Relaxed point defects in TiO2 (C2/m)

Each is one defect in a periodic cell, named by the atoms that it adds and removes. Nearby atoms may have rearranged, and its site needn't be the most stable one. Unless it was free, the lattice is the bulk crystal's, which may come from another functional.

One Ti vacancy (O72Ti35, net moment 2 μB), relaxed in r2SCAN:
107
Lattice="0 -11.1997 0 -8.0088 16.7996 6.2794 -10.2713 0 -6.2675" pbc="T T T"
O -9.224 0 -5.384
Ti -8.372 -7.495 -4.452
O -12.498 -5.6 -4.452
Ti -8.372 -3.704 -4.452
Ti -12.347 0 -4.456
Ti -12.01 -3.727 -4.437
O -12.533 -1.879 -4.431
O -9.971 0 -4.445
O -12.533 1.879 -4.431
Ti -12.01 3.727 -4.437
O -7.969 -9.254 -4.004
O -8.034 -5.6 -4.023
O -7.969 -1.946 -4.004
O -10.262 -7.469 -3.948
O -10.262 -3.731 -3.948
O -12.076 0 -2.484
O -6.081 -5.6 -2.315
O -6.083 -1.862 -2.287
O -6.083 1.862 -2.287
O -12.196 3.741 -2.331
O -12.196 7.459 -2.331
O -8.335 -3.743 -2.162
O -14.4 1.881 -2.173
O -8.335 3.743 -2.162
O -14.367 5.6 -2.239
O -14.4 9.319 -2.173
O -8.385 0 -1.957
Ti -4.294 -9.319 -1.852
O -9.978 -1.854 -1.904
Ti -4.294 -1.881 -1.852
Ti -7.937 -1.845 -1.853
Ti -7.937 1.845 -1.853
O -9.978 1.854 -1.904
O -3.811 -7.458 -1.834
Ti -7.933 -5.6 -1.831
Ti -4.298 -5.6 -1.847
Ti -10.414 -3.734 -1.811
O -3.811 -3.742 -1.834
Ti -13.991 0 -1.774
O -3.827 0 -1.841
Ti -10.414 3.734 -1.811
O -9.962 5.6 -1.831
Ti -14.009 3.742 -1.73
Ti -14.009 7.458 -1.73
Ti -10.369 0 -1.627
O -13.699 11.2 -0.072
O -1.591 -7.473 -0.019
O -4.467 -5.6 0.005
O -1.591 -3.727 -0.019
O -7.73 -1.93 -0.05
O -4.48 -1.896 0.015
O -1.635 0 -0.003
O -7.73 1.93 -0.05
O -4.48 1.896 0.015
O -13.807 3.747 -0.009
O -10.595 3.695 0.026
O -7.72 5.6 -0.048
O -13.807 7.453 -0.009
O -10.595 7.505 0.026
O -16.644 9.333 0.04
O -16.644 13.066 0.04
O -10.658 0 0.107
Ti -7.982 5.6 1.735
Ti -4.177 5.6 1.724
Ti -4.323 -1.952 1.753
O -8.327 0 1.816
Ti -7.88 1.886 1.758
Ti -4.323 1.952 1.753
Ti -10.412 3.715 1.787
Ti -10.412 7.485 1.787
Ti -7.88 9.314 1.758
O -14.403 9.381 1.801
Ti -13.947 11.2 1.827
O -14.403 13.018 1.801
O -8.364 3.743 1.857
O -14.16 5.6 1.889
Ti -14.054 7.397 1.866
O -8.364 7.457 1.857
Ti -10.323 11.2 1.889
Ti -14.054 15.003 1.866
O -3.925 0 2.107
O -9.991 5.6 2.148
O -3.897 -3.752 2.157
O -9.949 1.864 2.194
O -3.897 3.752 2.157
O -9.949 9.336 2.194
O -6.1 -1.916 2.322
O -6.1 1.916 2.322
O -6.106 5.6 2.251
O -12.177 3.667 2.366
O -12.177 7.533 2.366
O -12.161 11.2 2.358
O -7.998 5.6 3.986
O -7.987 9.34 3.967
O -7.987 13.059 3.967
Ti -6.179 5.6 4.09
O -10.194 7.463 4.108
O -10.181 11.2 4.078
O -10.194 14.937 4.108
O -5.715 11.2 4.429
Ti -6.224 1.867 4.506
O -5.781 3.808 4.53
Ti -9.842 5.6 4.525
O -5.781 7.392 4.53
Ti -9.801 9.322 4.513
Ti -6.224 9.332 4.506
Ti -9.801 13.078 4.513
